Relaxed point defects in Ba2Y2O5 (C2/m)

Each is one defect in a periodic cell, named by the atoms that it adds and removes. Nearby atoms may have rearranged, and its site needn't be the most stable one. Unless it was free, the lattice is the bulk crystal's, which may come from another functional.

One interstitial C atom (Ba16CO40Y16, net moment 2 μB), relaxed in r2SCAN with the lattice free:
73
Lattice="3.9338 8.645 -5.9542 -3.9338 8.645 5.9543 20.1677 0 -11.9502" pbc="T T T"
O 21.648 8.569 -16.231
Y 20.435 8.657 -14.4
O 19.825 6.52 -14.242
O 19.768 10.814 -14.194
O 18.826 4.333 -12.74
Ba 15.68 8.712 -12.051
C 19.903 4.333 -12.018
Ba 18.512 10.832 -11.813
Ba 18.512 15.124 -11.813
Ba 18.444 1.961 -11.733
Ba 18.444 6.705 -11.733
O 17.735 12.978 -10.387
O 17.714 8.742 -10.277
O 17.732 4.333 -10.171
O 14.459 12.978 -9.77
O 14.46 4.333 -9.663
O 14.448 8.656 -9.659
Y 13.805 6.491 -9.474
Y 13.818 10.815 -9.429
Y 16.482 12.978 -8.598
Y 16.468 4.333 -8.406
Y 10.335 6.492 -8.445
Y 16.501 8.655 -8.446
Y 10.372 10.818 -8.394
O 15.891 10.791 -8.288
O 15.834 6.497 -8.24
O 9.693 8.657 -8.22
O 12.576 2.175 -7.624
O 12.576 6.491 -7.624
O 12.576 10.756 -7.603
O 12.576 15.2 -7.603
Ba 11.776 4.333 -6.174
Ba 11.747 8.599 -6.097
Ba 11.944 12.978 -6.106
O 10.101 2.152 -5.986
Ba 5.638 6.488 -6.041
O 10.101 6.514 -5.986
O 10.127 10.814 -5.958
O 10.127 15.142 -5.958
O 3.964 8.642 -5.926
Ba 8.458 4.333 -5.777
Ba 8.428 8.641 -5.808
Ba 8.484 12.978 -5.847
O 7.645 2.173 -4.308
O 7.645 6.493 -4.308
O 7.621 10.819 -4.344
O 7.621 15.137 -4.344
O 4.373 6.487 -3.661
O 10.514 8.655 -3.705
O 4.349 10.82 -3.671
Y 3.724 4.333 -3.478
Y 9.884 6.496 -3.475
Y 9.871 10.82 -3.52
Y 3.736 8.631 -3.448
Y 3.658 12.978 -3.355
Y 6.401 10.819 -2.49
Y 6.438 6.493 -2.44
O 5.778 4.333 -2.266
O 5.759 8.654 -2.266
O 5.76 12.978 -2.252
O 2.457 4.333 -1.638
O 2.503 8.662 -1.61
O 2.495 12.978 -1.522
Ba 1.708 2.137 -0.153
Ba 1.708 6.529 -0.153
Ba 1.704 10.823 -0.087
O 0.03 8.669 0.028
O 0.034 12.978 0.04
Ba 4.494 8.67 0.146
O 0.415 6.491 2.283
O 0.439 10.824 2.293
Y -0.198 8.68 2.507
O -1.43 8.649 4.344
